Relaxed point defects in LaLiSe2 (P21/c)

Each is one defect in a periodic cell, named by the atoms that it adds and removes. Nearby atoms may have rearranged, and its site needn't be the most stable one. Unless it was free, the lattice is the bulk crystal's, which may come from another functional.

Se in place of one La atom (La11Li12Se25, charge +3), loosely relaxed in r2SCAN:
48
Lattice="-1.2865 7.7004 7.0849 7.239 7.7004 -0.2758 -5.9525 7.7004 -6.809" pbc="T T T"
Se -4.123 8.785 -5.777
Se 0.271 14.432 -5.382
La -1.356 12.032 -4.641
Li -0.241 8.751 -4.343
Li -0.045 16.575 -4.22
Se -3.469 5.742 -3.571
Se -2.557 9.346 -3.416
Se -3.533 13.587 -3.107
Li 1.395 14.239 -3.062
La 2.532 10.917 -2.327
Se -0.1 4.854 -1.979
La -4.634 10.974 -2.007
Se -0.028 20.258 -1.972
Se -0.115 12.474 -1.87
Se 0.829 8.615 -1.555
Se 0.869 16.301 -1.622
La -1.851 7.253 -1.275
Li -1.056 2.742 -1.111
La -1.788 14.91 -1.147
Li -0.689 18.144 -0.926
Li -0.633 10.407 -0.549
Se 3.158 13.357 -0.398
Se 3.06 5.606 -0.126
Se 4.16 9.748 -0.022
Se -2.999 9.778 0.192
Se -3.365 17.355 0.342
Li 0.725 4.983 0.416
Li 0.453 20.429 0.623
Li 0.908 12.619 0.671
Se -4.509 13.656 1.103
La 1.964 15.882 1.241
La 2.068 8.115 1.392
Se -0.705 6.629 1.589
Se -0.698 14.37 1.589
Se 0.052 18.224 1.849
Se 0.41 2.942 1.861
Se 0.266 10.484 1.98
La 4.598 12.055 1.968
Li -1.639 8.776 2.209
La -2.37 11.931 2.383
Se 2.482 13.578 3.31
Se 3.652 17.143 3.499
Se 3.64 9.59 3.684
Li 0.062 6.678 4.142
Li 0.168 14.317 4.135
La 1.299 11.121 4.782
La 3.975 14.871 5.654
Se -0.506 8.716 5.766

Se in place of one La atom (La11Li12Se25, charge -1), loosely relaxed in r2SCAN:
48
Lattice="-1.2865 7.7004 7.0849 7.239 7.7004 -0.2758 -5.9525 7.7004 -6.809" pbc="T T T"
Se 0.345 14.503 -5.427
La -1.275 12.111 -4.848
Se -4.405 8.557 -4.442
Li -0.068 16.566 -4.033
Se -3.509 13.573 -3.463
Se -3.466 5.805 -3.445
Se -2.394 9.491 -3.369
Li 1.432 14.362 -2.916
La 2.559 11.067 -2.275
Se -0.124 4.781 -1.963
Se -0.144 20.206 -2.023
La -4.653 11.055 -1.915
Se -0.193 12.488 -1.939
Se 0.757 8.669 -1.584
Se 0.711 16.379 -1.502
La -1.915 7.143 -1.248
La -2.054 14.958 -1.209
Li -0.731 2.662 -0.772
Li -0.72 10.4 -0.552
Li -0.699 18.239 -0.552
Se 3.085 5.69 -0.246
Se 3.037 13.368 -0.198
Se 4.195 9.758 -0.108
Se -4.065 13.173 0.053
Se -3.035 9.601 0.195
Se -2.986 17.525 0.189
Li 0.817 4.981 0.496
Li 0.717 12.668 0.544
La 1.99 8.142 1.246
Li 1.061 20.712 1.161
La 1.926 15.859 1.289
Se -0.762 6.615 1.564
Se -0.775 14.378 1.607
Se 0.279 2.921 1.932
Se 0.203 10.578 1.897
Se 0.192 18.336 1.949
La 4.554 12.013 2.013
La -2.571 11.938 2.246
Li -1.701 16.572 2.162
Li -1.359 8.777 2.881
Se 3.499 9.507 3.426
Se 2.453 13.593 3.367
Se 3.499 17.201 3.45
Li 0.16 6.542 4.216
Li 0.098 14.304 4.162
La 1.327 11.019 4.832
Se -0.478 8.652 5.316
La 4.11 14.92 5.529

Se in place of one La atom (La11Li12Se25, charge -3), relaxed in r2SCAN:
48
Lattice="-1.2865 7.7004 7.0849 7.239 7.7004 -0.2758 -5.9525 7.7004 -6.809" pbc="T T T"
Se 0.457 14.552 -5.556
La -1.246 12.268 -5.051
Li -0.64 8.886 -4.774
Li -0.071 16.567 -4.202
Se -3.174 8.436 -3.617
Se -3.524 13.675 -3.549
Se -3.554 5.464 -3.449
Li 1.473 14.343 -3.104
Se -1.918 10.377 -2.976
La 2.485 10.946 -2.286
La -4.69 10.947 -2.12
Se -0.166 4.679 -1.971
Se -0.132 12.618 -1.988
Se -0.183 20.202 -1.999
Se 0.748 8.551 -1.577
Se 0.673 16.322 -1.604
La -2.004 7.022 -1.308
La -2.096 14.97 -1.247
Li -0.825 10.333 -0.654
Li -0.697 18.182 -0.587
Li -0.597 2.582 -0.481
Se 2.987 5.727 -0.334
Se 2.986 13.286 -0.201
Se 4.173 9.705 -0.146
Se -4.046 13.075 -0.062
Se -3.148 9.513 0.165
Se -3.022 17.545 0.176
Li 0.641 12.676 0.53
Li 0.723 4.998 0.63
Li 1.099 20.674 1.094
La 1.927 8.165 1.229
La 1.848 15.824 1.25
Se -0.838 6.732 1.561
Se -0.888 14.379 1.599
Se 0.133 10.588 1.839
Se 0.054 3.025 1.939
Se 0.147 18.279 1.888
La 4.632 12.004 1.986
La -2.652 11.852 2.195
Li -1.406 8.798 2.868
Se 2.394 13.562 3.328
Se 3.469 9.533 3.397
Se 3.442 17.118 3.402
Li 0.101 6.511 4.104
Li 0.032 14.228 4.13
La 1.288 11.014 4.797
Se -0.49 8.634 5.25
La 4.077 14.921 5.459

Se in place of one La atom (La11Li12Se25, charge -5), relaxed in r2SCAN:
48
Lattice="-1.2865 7.7004 7.0849 7.239 7.7004 -0.2758 -5.9525 7.7004 -6.809" pbc="T T T"
Se 0.325 14.398 -5.737
La -1.31 12.192 -4.826
Li 0.552 16.341 -4.21
Se -3.53 13.653 -3.482
Se -3.318 5.276 -3.436
Se -4.382 8.159 -3.19
Se -1.848 9.975 -3.149
La 2.504 11.001 -2.269
La -4.616 10.906 -2.175
Se -0.13 4.707 -2.045
Li 1.576 14.454 -2.039
Se -0.14 12.727 -1.873
La -2.091 7.33 -1.626
Se 0.859 8.576 -1.554
Se 0.47 16.544 -1.275
La -2.119 15.036 -1.178
Li -0.821 10.437 -0.898
Li -0.609 2.594 -0.609
Li -0.784 18.42 -0.436
Se 3.001 5.669 -0.289
Se 4.188 9.722 -0.167
Se 3.036 13.407 -0.217
Se -4.067 13.098 -0.026
Se -3.115 9.571 0.175
Se -3.085 17.569 0.206
Li 0.629 5.058 0.395
Li 0.699 12.721 0.578
La 1.981 8.132 1.22
La 1.859 15.894 1.312
Li 1.193 20.821 1.315
Se -0.825 6.777 1.452
Se -0.871 14.403 1.668
Se 0.089 3.104 1.796
Se 0.218 10.57 1.793
La 4.672 11.972 1.912
Se 0.173 18.359 1.971
La -2.547 11.827 2.136
Li -1.747 16.671 2.166
Li -1.38 8.79 2.803
Se 2.385 13.519 3.292
Se 3.5 9.512 3.384
Se 3.495 17.088 3.422
Li 0.05 6.496 3.957
Li 0.088 14.235 4.195
Se 5.778 12.491 4.675
La 1.291 11.008 4.768
Se -0.461 8.603 5.196
La 4.062 14.847 5.421

Se in place of one La atom (La11Li12Se25, charge +2, atomic moments summing to 0.6 μB), loosely relaxed in r2SCAN:
48
Lattice="-1.2865 7.7004 7.0849 7.239 7.7004 -0.2758 -5.9525 7.7004 -6.809" pbc="T T T"
Se -4.197 9.009 -5.752
Se 0.234 14.385 -5.37
La -1.327 11.997 -4.657
Li -0.086 16.52 -4.201
Se -3.431 5.772 -3.617
Se -2.566 9.405 -3.408
Se -3.545 13.567 -3.099
Li 1.408 14.248 -3.064
La 2.526 10.93 -2.321
Se -0.088 4.847 -1.959
Se -0.048 20.278 -1.956
La -4.656 10.981 -1.943
Se -0.11 12.469 -1.865
Se 0.841 16.309 -1.6
Se 0.831 8.609 -1.502
La -1.842 7.262 -1.301
Li -1.087 2.733 -1.195
La -1.804 14.933 -1.142
Li -0.813 18.139 -1.036
Li -0.629 10.408 -0.536
Se 3.165 13.378 -0.407
Se 3.028 5.577 -0.096
Se 4.165 9.738 -0.058
Se -2.986 9.746 0.209
Se -2.948 17.415 0.265
Li 0.69 4.952 0.473
Li 0.913 12.605 0.646
Li 0.493 20.418 0.659
Se -4.443 13.627 1.047
La 1.964 15.88 1.259
La 2.057 8.107 1.362
Se -0.731 6.638 1.592
Se -0.663 14.337 1.598
Se 0.158 18.215 1.949
Se 0.242 2.95 1.982
Se 0.276 10.496 2.022
La 4.571 12.031 1.952
Li -1.63 8.785 2.212
La -2.365 11.916 2.394
Li -1.674 16.466 2.403
Se 2.48 13.561 3.346
Se 3.664 17.116 3.508
Se 3.603 9.539 3.569
Li 0.154 14.321 4.146
Li 0.062 6.684 4.16
La 1.37 11.085 4.881
La 3.966 14.851 5.702
Se -0.496 8.754 5.808

Se in place of one La atom (La11Li12Se25, charge -2, atomic moments summing to 0.7 μB), relaxed in r2SCAN:
48
Lattice="-1.2865 7.7004 7.0849 7.239 7.7004 -0.2758 -5.9525 7.7004 -6.809" pbc="T T T"
Se 0.375 14.486 -5.428
La -1.253 12.12 -4.872
Se -4.08 8.742 -4.201
Li -0.1 16.572 -4.139
Se -3.517 13.559 -3.494
Se -3.439 5.656 -3.408
Se -2.044 9.534 -3.263
Li 1.467 14.356 -2.996
La 2.565 11.026 -2.281
La -4.714 10.983 -2.069
Se -0.133 4.758 -1.953
Se -0.167 12.494 -1.956
Se -0.166 20.213 -2
Se 0.776 8.637 -1.554
Se 0.669 16.341 -1.54
La -1.92 7.127 -1.265
La -2.067 14.943 -1.227
Li -0.681 2.661 -0.593
Li -0.767 10.386 -0.586
Li -0.677 18.228 -0.555
Se 3.053 5.677 -0.233
Se 3.022 13.357 -0.202
Se 4.161 9.718 -0.115
Se -4.057 13.118 -0.01
Se -3.105 9.583 0.136
Se -2.973 17.529 0.174
Li 0.698 12.66 0.52
Li 0.724 5.03 0.558
Li 1.123 20.76 1.185
La 1.945 8.141 1.257
La 1.922 15.84 1.27
Se -0.826 6.74 1.568
Se -0.799 14.359 1.588
Se 0.004 3.075 1.901
Se 0.168 10.593 1.889
Se 0.225 18.336 1.921
La 4.565 12.03 2.017
Li -1.63 16.593 2.063
La -2.604 11.905 2.233
Li -1.348 8.806 2.952
Se 3.464 9.5 3.42
Se 2.413 13.606 3.387
Se 3.5 17.156 3.434
Li 0.055 14.289 4.138
Li 0.175 6.534 4.282
La 1.303 11.028 4.843
Se -0.479 8.656 5.352
La 4.095 14.915 5.548

Se in place of one La atom (La11Li12Se25, charge -4, atomic moments summing to 0.6 μB), relaxed in r2SCAN:
48
Lattice="-1.2865 7.7004 7.0849 7.239 7.7004 -0.2758 -5.9525 7.7004 -6.809" pbc="T T T"
Se 0.333 14.444 -5.612
La -1.303 12.179 -4.882
Li 0.504 16.449 -4.16
Se -3.534 13.641 -3.485
Se -3.412 5.337 -3.42
Se -4.122 8.353 -3.337
Se -1.912 9.916 -3.139
La 2.51 10.953 -2.281
Li 1.702 14.337 -2.327
La -4.668 11.005 -2.111
Se -0.182 20.204 -2.078
Se -0.15 4.723 -2.022
Se -0.142 12.626 -1.924
La -2.024 7.259 -1.519
Se 0.828 8.566 -1.542
Se 0.549 16.445 -1.419
La -2.107 15.005 -1.215
Li -0.825 10.399 -0.785
Li -0.607 2.611 -0.554
Li -0.759 18.311 -0.508
Se 3.003 5.677 -0.285
Se 3.017 13.399 -0.237
Se 4.183 9.721 -0.148
Se -4.066 13.139 -0.001
Se -3.131 9.594 0.175
Se -3.068 17.541 0.195
Li 0.632 5.079 0.424
Li 0.681 12.7 0.539
La 1.976 8.145 1.245
La 1.868 15.861 1.277
Li 1.14 20.776 1.262
Se -0.851 6.792 1.471
Se -0.859 14.389 1.631
Se 0.074 3.158 1.846
Se 0.187 10.586 1.815
La 4.645 11.989 1.938
Se 0.164 18.323 1.933
Li -1.749 16.636 2.145
La -2.593 11.853 2.177
Li -1.389 8.808 2.837
Se 2.399 13.543 3.321
Se 3.498 9.526 3.404
Se 3.48 17.092 3.422
Li 0.037 6.521 3.979
Li 0.08 14.24 4.166
La 1.292 11.011 4.781
Se -0.478 8.622 5.229
La 4.075 14.874 5.475

Li in place of one Se atom (La12Li13Se23, charge +1), relaxed in r2SCAN:
48
Lattice="-1.2865 7.7004 7.0849 7.239 7.7004 -0.2758 -5.9525 7.7004 -6.809" pbc="T T T"
La -3.759 8.091 -5.453
Se 0.532 14.637 -5.403
La -1.278 12.064 -4.771
Li -0.094 8.896 -4.165
Li -0.048 16.647 -3.833
Se -3.468 5.865 -3.416
Se -3.569 13.55 -3.449
Se -2.421 9.58 -3.289
Li 1.463 14.321 -2.82
La 2.562 11.119 -2.268
Se -0.106 4.896 -1.994
La -4.623 11.111 -1.916
Se -0.15 12.553 -1.916
Se -0.145 20.235 -1.939
Li -1.115 2.766 -1.557
Se 0.841 8.683 -1.582
Se 0.816 16.401 -1.529
La -1.938 14.948 -1.274
La -1.91 7.213 -1.238
Li -0.736 10.443 -0.65
Li -0.744 18.169 -0.61
Se 3.046 13.412 -0.197
Se 3.089 5.659 -0.148
Se 4.292 9.818 -0.085
Se -4.143 13.358 0.091
Se -3.036 9.714 0.239
Se -3.02 17.455 0.218
Li 6.649 9.423 0.513
Li 0.72 20.485 0.638
Li 0.783 12.688 0.755
Li 0.953 4.753 1.165
La 1.977 8.158 1.265
La 1.907 15.897 1.276
Se -0.737 6.622 1.6
Se -0.819 14.485 1.61
Se 0.166 10.559 1.97
La 4.561 12.07 2.023
Se 0.175 18.374 1.954
Li -1.642 8.811 2.326
La -2.549 12.053 2.285
Se 2.394 13.589 3.353
Se 3.5 17.2 3.448
Se 3.493 9.511 3.475
Li 0.105 14.32 4.132
Li 0.088 6.686 4.278
La 1.273 11.083 4.889
La 3.982 14.876 5.542
Se -0.564 8.752 5.74

Li in place of one Se atom (La12Li13Se23, charge +3), loosely relaxed in r2SCAN:
48
Lattice="-1.2865 7.7004 7.0849 7.239 7.7004 -0.2758 -5.9525 7.7004 -6.809" pbc="T T T"
La -4.285 8.03 -5.581
Se 0.383 14.453 -5.567
La -1.347 12.207 -4.958
Li -0.269 16.565 -4.254
Se -2.405 9.517 -3.791
Se -3.577 5.832 -3.578
Se -3.58 13.545 -3.584
Li -0.111 10.072 -3.131
Li 1.525 14.183 -2.769
La 2.788 11.092 -2.194
Se -0.261 4.842 -2.092
La -4.678 11.059 -2.14
Se -0.087 12.34 -2.139
Se -0.151 20.296 -2.028
Se 0.826 16.312 -1.773
Se 0.864 8.701 -1.497
La -1.792 14.629 -1.458
La -1.95 7.24 -1.376
Li -0.819 18.091 -1.135
Li -0.764 2.816 -0.597
Se 2.997 5.608 -0.362
Li -0.679 10.46 -0.447
Se 3.083 13.393 -0.278
Se 4.181 9.723 0.032
Se -3.079 9.753 0.001
Se -4.207 13.449 -0.041
Li 0.66 20.277 0.53
Li 0.888 5 0.956
Li 1.079 12.641 1.095
La 1.906 15.903 1.106
La 1.917 8.2 1.321
Se -0.776 14.279 1.34
Se -0.814 6.759 1.471
Se -0.207 18.145 1.616
Se 0.105 2.859 1.903
Se 0.092 10.543 1.926
Li -1.81 16.299 1.944
La 4.699 12.123 1.969
La -2.672 12.011 2.149
Li -1.437 8.753 2.887
Se 2.364 13.609 3.221
Se 3.445 17.202 3.35
Se 3.41 9.514 3.804
Li 0.149 14.357 4.324
Li 0.354 6.623 4.636
La 1.073 11.191 4.613
La 3.937 14.967 5.445
Se -0.514 8.766 5.507

Li in place of one Se atom (La12Li13Se23, charge +2, atomic moments summing to 0.3 μB), loosely relaxed in r2SCAN:
48
Lattice="-1.2865 7.7004 7.0849 7.239 7.7004 -0.2758 -5.9525 7.7004 -6.809" pbc="T T T"
La -4.159 8.073 -5.639
Se 0.435 14.441 -5.591
La -1.348 12.19 -4.982
Li -0.217 16.525 -4.271
Se -2.41 9.515 -3.706
Se -3.549 5.837 -3.563
Se -3.584 13.549 -3.588
Li -0.134 10.032 -3.126
Li 1.509 14.204 -2.757
La 2.741 11.09 -2.238
Se -0.241 4.833 -2.071
La -4.671 11.03 -2.121
Se -0.134 12.359 -2.108
Se -0.188 20.249 -2.02
Se 0.787 16.337 -1.716
Se 0.871 8.68 -1.482
La -1.926 7.242 -1.369
La -1.858 14.705 -1.444
Li -0.931 18.074 -1.089
Li -0.758 2.798 -0.617
Li -0.667 10.442 -0.427
Se 3.017 5.658 -0.337
Se 3.066 13.388 -0.293
Se -3.077 9.737 0.035
Se 4.18 9.721 -0.015
Se -4.218 13.365 -0.047
Li 0.676 20.279 0.54
Li 0.899 5.001 0.961
Li 1.028 12.674 1.098
La 1.909 15.888 1.134
La 1.919 8.204 1.313
Se -0.828 14.352 1.411
Se -0.817 6.744 1.495
Li -1.925 16.495 1.657
Se -0.086 18.19 1.786
Se 0.114 2.848 1.889
La 4.675 12.09 1.949
Se 0.117 10.55 1.965
La -2.639 12.009 2.174
Li -1.421 8.757 2.89
Se 2.371 13.595 3.236
Se 3.462 17.21 3.34
Se 3.451 9.516 3.645
Li 0.11 14.349 4.242
Li 0.32 6.568 4.617
La 1.154 11.15 4.711
La 3.951 14.96 5.443
Se -0.526 8.727 5.464

Li in place of one La atom (La11Li13Se24, charge -2), loosely relaxed in r2SCAN:
48
Lattice="-1.2865 7.7004 7.0849 7.239 7.7004 -0.2758 -5.9525 7.7004 -6.809" pbc="T T T"
Li -4.04 8.93 -5.802
Se 0.357 14.381 -5.443
La -1.329 12.038 -4.788
Li -0.12 16.531 -4.292
Se -3.491 5.689 -3.406
Se -2.448 9.499 -3.357
Se -3.56 13.611 -3.446
Li 1.427 14.307 -3.076
La 2.584 11.028 -2.272
Se -0.162 4.79 -1.953
La -4.68 11.017 -2.019
Se -0.128 12.551 -1.965
Se -0.153 20.224 -1.962
Li -5.535 14.217 -1.839
Se 0.789 8.652 -1.561
Se 0.786 16.339 -1.594
La -1.961 7.178 -1.298
Li -1.053 10.362 -1.31
La -1.953 14.932 -1.254
Li -0.733 2.723 -0.557
Li -0.676 18.188 -0.557
Se 3.044 5.669 -0.177
Se 3.05 13.32 -0.176
Se 4.162 9.717 -0.073
Se -4.075 13.195 0.032
Se -3.074 9.674 0.177
Se -3.021 17.456 0.191
Li 0.701 12.565 0.546
Li 0.719 5.001 0.637
Li 1.07 20.6 1.226
La 1.903 8.165 1.285
La 1.965 15.828 1.267
Se -0.84 6.749 1.526
Se -0.766 14.349 1.584
Se 0.129 2.948 1.932
Se 0.173 10.557 2.017
La 4.674 12.042 2.01
Se 0.178 18.243 1.951
La -2.576 11.916 2.257
Li -1.739 16.517 2.291
Li -1.301 8.744 3.059
Se 2.458 13.591 3.395
Se 3.506 9.511 3.451
Se 3.523 17.162 3.455
Li 0.079 14.303 4.155
La 1.314 11.078 4.835
Se -0.482 8.706 5.545
La 4.049 14.9 5.604

La in place of one Se atom (La13Li12Se23, charge +1, atomic moments summing to 1 μB), relaxed in r2SCAN:
48
Lattice="-1.2865 7.7004 7.0849 7.239 7.7004 -0.2758 -5.9525 7.7004 -6.809" pbc="T T T"
La -3.933 7.883 -5.396
Se 0.539 14.441 -5.334
La -1.156 12.052 -4.652
Li 0.11 16.665 -4.103
Se -3.483 5.689 -3.371
Se -3.566 13.477 -3.392
Se -2.623 9.57 -3.335
Li 1.447 14.213 -2.709
La 2.576 10.988 -2.174
Se -0.103 4.824 -2.041
Se -0.151 20.27 -1.88
La -4.724 11.002 -1.792
Se -0.153 12.43 -1.789
Se 0.802 8.562 -1.529
Se 0.76 16.318 -1.484
Li -1.118 2.74 -1.285
La -2.057 7.194 -1.288
La -1.937 14.858 -1.221
Li -0.982 18.112 -0.932
Li 0.941 6.332 -0.592
Li -0.674 10.317 -0.49
Se 3.043 13.365 -0.15
Se 3.23 5.699 -0.096
Se 4.279 9.769 0.05
Se -4.169 13.258 0.124
Se -3.007 9.589 0.296
Se -3.138 17.456 0.352
Li 0.661 20.291 0.656
Li 0.798 12.608 0.77
La 1.311 3.719 1.207
La 1.919 15.844 1.338
Se -0.59 6.431 1.442
La 2.118 8.158 1.471
Se -0.844 14.371 1.58
Se 0.202 10.47 2.021
Se 0.19 18.23 2.05
La 4.619 12.06 2.076
La -2.576 11.918 2.293
Li -1.559 8.622 2.352
Li -1.674 16.557 2.436
Se 2.441 13.628 3.418
Se 3.582 17.166 3.534
Se 3.633 9.513 3.614
Li 0.026 14.316 3.888
Li 0.346 6.641 4.841
La 1.37 11.113 4.856
La 4.07 14.95 5.669
Se -0.503 8.846 5.864

La in place of one Se atom (La13Li12Se23, charge +3, atomic moments summing to 0.8 μB), relaxed in r2SCAN:
48
Lattice="-1.2865 7.7004 7.0849 7.239 7.7004 -0.2758 -5.9525 7.7004 -6.809" pbc="T T T"
La -3.884 7.91 -5.381
Se 0.508 14.423 -5.331
La -1.159 12.001 -4.632
Li -0.295 8.814 -4.398
Li -0.042 16.571 -4.124
Se -3.507 5.683 -3.386
Se -3.641 13.418 -3.445
Se -2.572 9.531 -3.274
Li 1.423 14.204 -2.733
La 2.571 10.995 -2.179
Se -0.131 4.779 -1.983
Li -5.624 14.345 -1.924
Se -0.163 20.261 -1.893
La -4.68 11.014 -1.784
Se -0.178 12.432 -1.81
Se 0.814 8.581 -1.584
Se 0.759 16.346 -1.552
Li -1.191 2.667 -1.472
La -2.111 7.182 -1.274
La -1.943 14.845 -1.233
Li 0.933 6.409 -0.667
Li -0.893 18.126 -0.71
Li -0.724 10.306 -0.548
Se 3.14 5.589 -0.062
Se 2.986 13.365 -0.138
Se 4.397 9.83 0.099
Se -4.183 13.288 0.117
Se -3.046 9.603 0.305
Se -3.149 17.447 0.348
Li 0.721 12.592 0.721
Li 0.676 20.314 0.677
La 0.894 3.828 0.934
La 1.858 15.831 1.314
Se -0.656 6.44 1.397
La 2.076 8.187 1.453
Se -0.892 14.368 1.574
Se 0.175 10.443 2.01
Se 0.165 18.243 2.023
La 4.483 12.134 2.132
Li -1.614 8.621 2.348
La -2.606 11.906 2.277
Se 2.371 13.619 3.48
Se 3.519 17.107 3.506
Se 3.586 9.479 3.6
Li -0.022 14.26 3.858
La 1.365 11.044 4.806
La 4.043 14.92 5.703
Se -0.537 8.877 5.945

La in place of one Se atom (La13Li12Se23, charge +5), loosely relaxed in r2SCAN:
48
Lattice="-1.2865 7.7004 7.0849 7.239 7.7004 -0.2758 -5.9525 7.7004 -6.809" pbc="T T T"
La -3.821 7.823 -5.471
Se 0.591 14.421 -5.383
Li -0.313 8.838 -4.583
La -1.025 12.038 -4.617
Li -0.223 16.365 -4.109
Se -2.932 9.741 -3.475
Se -3.458 5.69 -3.404
Se -3.593 13.455 -3.412
Li 1.543 14.213 -2.609
La 2.604 10.967 -2.191
Se -0.074 20.259 -2.042
Se -0.073 4.768 -1.926
Li -5.558 14.368 -1.937
Se -0.142 12.424 -1.813
Se 0.755 8.608 -1.627
Se 0.789 16.381 -1.577
La -4.637 11.015 -1.542
Li -1.148 2.693 -1.366
La -2.058 7.172 -1.294
La -1.857 14.867 -1.207
Li -0.939 18.161 -0.909
Li 1.005 6.449 -0.712
Li -0.667 10.325 -0.496
Se 2.993 13.393 -0.175
Se 3.186 5.607 -0.06
Se 4.399 9.797 0.138
Se -4.083 13.287 0.145
Se -2.945 9.549 0.341
Se -3.082 17.464 0.351
Li 0.734 12.603 0.689
Li 0.743 20.283 0.703
La 1.176 4.055 1.217
La 1.889 15.83 1.346
Se -0.602 6.371 1.398
La 2.1 8.238 1.449
Se -0.85 14.363 1.573
Se 0.224 10.455 2.02
Se 0.234 18.243 2.026
La 4.361 12.128 2.093
La -2.522 11.892 2.344
Li -1.559 8.597 2.38
Se 2.357 13.617 3.51
Se 3.588 17.109 3.539
Se 3.582 9.505 3.619
Li -0.031 14.284 3.862
La 1.34 11.007 4.812
La 4.114 14.928 5.671
Se -0.491 8.878 5.978

La in place of one Se atom (La13Li12Se23, charge -1), loosely relaxed in r2SCAN:
48
Lattice="-1.2865 7.7004 7.0849 7.239 7.7004 -0.2758 -5.9525 7.7004 -6.809" pbc="T T T"
La -3.956 7.939 -5.476
Se 0.595 14.432 -5.384
Li -0.405 8.878 -4.65
La -1.131 12.084 -4.658
Li 0.115 16.636 -4.115
Se -3.485 5.751 -3.362
Se -3.522 13.442 -3.377
Se -2.621 9.552 -3.34
Li 1.393 14.227 -2.797
La 2.582 11.022 -2.148
Se -0.114 4.824 -1.967
Se -0.145 20.208 -1.882
La -4.744 10.988 -1.804
Se -0.144 12.435 -1.765
Se 0.793 8.554 -1.512
Se 0.757 16.272 -1.457
La -2.054 7.224 -1.267
Li -1.056 2.687 -1.197
La -1.997 14.852 -1.229
Li -1.005 18.065 -0.976
Li 0.96 6.329 -0.526
Li -0.659 10.327 -0.459
Se 3.247 5.65 -0.089
Se 3.072 13.345 -0.139
Se 4.266 9.735 0.032
Se -4.179 13.226 0.163
Se -2.987 9.598 0.319
Se -3.153 17.472 0.356
Li 0.674 20.271 0.622
Li 0.807 12.645 0.79
La 1.31 3.878 1.331
La 1.952 15.843 1.362
La 2.144 8.099 1.476
Se -0.613 6.521 1.585
Se -0.854 14.392 1.609
Se 0.219 10.525 2.027
La 4.669 11.988 2.075
Se 0.212 18.227 2.065
La -2.566 11.938 2.318
Li -1.513 8.693 2.513
Se 2.43 13.642 3.399
Se 3.626 9.517 3.628
Se 3.563 17.215 3.569
Li 0.036 14.312 3.922
Li 0.117 6.589 4.285
La 1.371 11.133 4.864
Se -0.469 8.722 5.673
La 4.036 14.918 5.672

La in place of one Se atom (La13Li12Se23, charge -3), loosely relaxed in r2SCAN:
48
Lattice="-1.2865 7.7004 7.0849 7.239 7.7004 -0.2758 -5.9525 7.7004 -6.809" pbc="T T T"
La -3.99 8.152 -5.853
Se 0.501 14.487 -5.567
La -1.352 12.204 -4.82
Li -0.139 16.514 -4.172
Li 0.161 8.831 -3.775
Se -3.563 5.834 -3.539
Se -2.363 9.542 -3.472
Se -3.672 13.628 -3.513
Li 1.355 14.289 -3.014
Li 1.647 6.482 -2.343
La 2.571 11.132 -2.333
La -4.648 11.021 -2.125
Se -0.197 4.817 -2.003
Li -5.519 14.324 -2.009
Se -0.15 12.473 -1.944
Se 0.795 16.386 -1.677
Se 0.811 8.694 -1.512
La -1.978 7.199 -1.364
Li -0.998 18.214 -1.441
La -1.972 14.91 -1.256
Li -0.733 2.815 -0.558
Li -0.738 10.427 -0.56
Se 2.984 5.793 -0.226
Se 3.025 13.408 -0.248
Se 4.139 9.791 -0.146
Se -4.25 13.167 -0.01
Se -3.069 9.682 0.099
Li 0.62 20.295 0.493
Li 0.749 12.666 0.637
La -2.602 16.763 0.881
Li 0.948 4.998 1.099
La 1.884 15.885 1.196
La 1.929 8.229 1.289
Se -0.843 6.757 1.455
Se -0.768 14.412 1.643
Se 0.058 2.868 1.916
Se 0.132 10.609 1.946
La 4.64 12.069 1.944
Se 0.029 18.221 1.867
La -2.615 12.028 2.252
Li -1.425 8.789 2.842
Se 2.425 13.6 3.333
Se 3.533 9.594 3.443
Se 3.434 17.229 3.371
Se 5.86 12.639 4.708
La 1.38 10.992 5.02
Se -0.656 8.75 5.365
La 3.997 14.956 5.502

La in place of one Se atom (La13Li12Se23, charge +2, atomic moments summing to 1.3 μB), relaxed in r2SCAN:
48
Lattice="-1.2865 7.7004 7.0849 7.239 7.7004 -0.2758 -5.9525 7.7004 -6.809" pbc="T T T"
La -3.934 7.872 -5.431
Se 0.513 14.446 -5.358
La -1.166 12.043 -4.662
Li -0.352 8.838 -4.465
Li -0.017 16.586 -4.107
Se -3.519 5.693 -3.391
Se -2.702 9.603 -3.357
Se -3.579 13.49 -3.386
Li 1.419 14.204 -2.737
La 2.54 10.98 -2.199
Se -0.147 4.8 -2.038
Se -0.166 20.248 -1.914
Se -0.179 12.428 -1.808
La -4.721 11.014 -1.74
Se 0.743 8.554 -1.599
Se 0.75 16.328 -1.524
Li -1.161 2.722 -1.29
La -2.102 7.181 -1.293
La -1.944 14.864 -1.226
Li -0.939 18.122 -0.772
Li 0.903 6.336 -0.627
Li -0.71 10.311 -0.516
Se 3.002 13.354 -0.162
Se 3.175 5.656 -0.1
Se 4.231 9.752 0.041
Se -4.179 13.273 0.122
Se -3.028 9.579 0.297
Se -3.173 17.456 0.341
Li 0.74 12.6 0.734
Li 0.651 20.303 0.651
La 1.255 3.78 1.305
La 1.884 15.826 1.329
Se -0.623 6.415 1.437
La 2.064 8.165 1.462
Se -0.883 14.378 1.574
Se 0.172 10.459 2.009
La 4.539 12.061 2.048
Se 0.164 18.232 2.001
La -2.597 11.909 2.292
Li -1.588 8.612 2.362
Se 2.399 13.606 3.427
Se 3.54 17.145 3.525
Se 3.582 9.514 3.603
Li -0.012 14.267 3.864
Li 0.314 6.639 4.836
La 1.32 11.071 4.839
La 4.038 14.931 5.655
Se -0.541 8.837 5.867
